Relaxed structures from a DFT study of a free-standing 0.9 nm thick (0001) film of Pd2Si (P-62m); 5 atomic layers, both faces Pd/Si-terminated and cut 1.75 Å above the next Pd/Si layer

They can include metastable forms, forms that only their symmetry keeps from distorting, and reference structures, such as a clean host or a free molecule. Many lattices were held, and may come from another functional.

A film (15 Pd and 8 Si atoms), relaxed in PBEsol:
23
Lattice="6.4791 0 0 3.2395 5.6111 0 0 0 22" pbc="T T F"
Pd 1.788 0 7.591
Pd 5.585 1.548 7.591
Pd 2.346 4.063 7.591
Si 3.24 1.87 7.86
Si 6.479 3.741 7.86
Si 0 0 9.194
Pd 3.956 0 9.289
Pd 1.262 2.185 9.289
Pd 4.501 3.426 9.289
Pd 1.701 0 11
Pd 5.629 1.473 11
Si 3.24 1.87 11
Si 6.479 3.741 11
Pd 2.389 4.138 11
Pd 3.956 0 12.711
Pd 1.262 2.185 12.711
Pd 4.501 3.426 12.711
Si 0 0 12.806
Si 3.24 1.87 14.14
Si 6.479 3.741 14.14
Pd 1.788 0 14.409
Pd 5.585 1.548 14.409
Pd 2.346 4.063 14.409

A film (15 Pd and 8 Si atoms), relaxed in r2SCAN:
23
Lattice="6.4791 0 0 3.2395 5.6111 0 0 0 22" pbc="T T F"
Pd 1.783 0 7.524
Pd 5.588 1.544 7.524
Pd 2.348 4.067 7.524
Si 3.24 1.87 7.791
Si 6.479 3.741 7.791
Si 0 0 9.165
Pd 3.953 0 9.253
Pd 1.263 2.188 9.253
Pd 4.503 3.424 9.253
Pd 1.697 0 11
Pd 5.631 1.469 11
Si 3.24 1.87 11
Si 6.479 3.741 11
Pd 2.391 4.142 11
Pd 3.953 0 12.747
Pd 1.263 2.188 12.747
Pd 4.503 3.424 12.747
Si 0 0 12.835
Si 3.24 1.87 14.209
Si 6.479 3.741 14.209
Pd 1.783 0 14.476
Pd 5.588 1.544 14.476
Pd 2.348 4.067 14.476
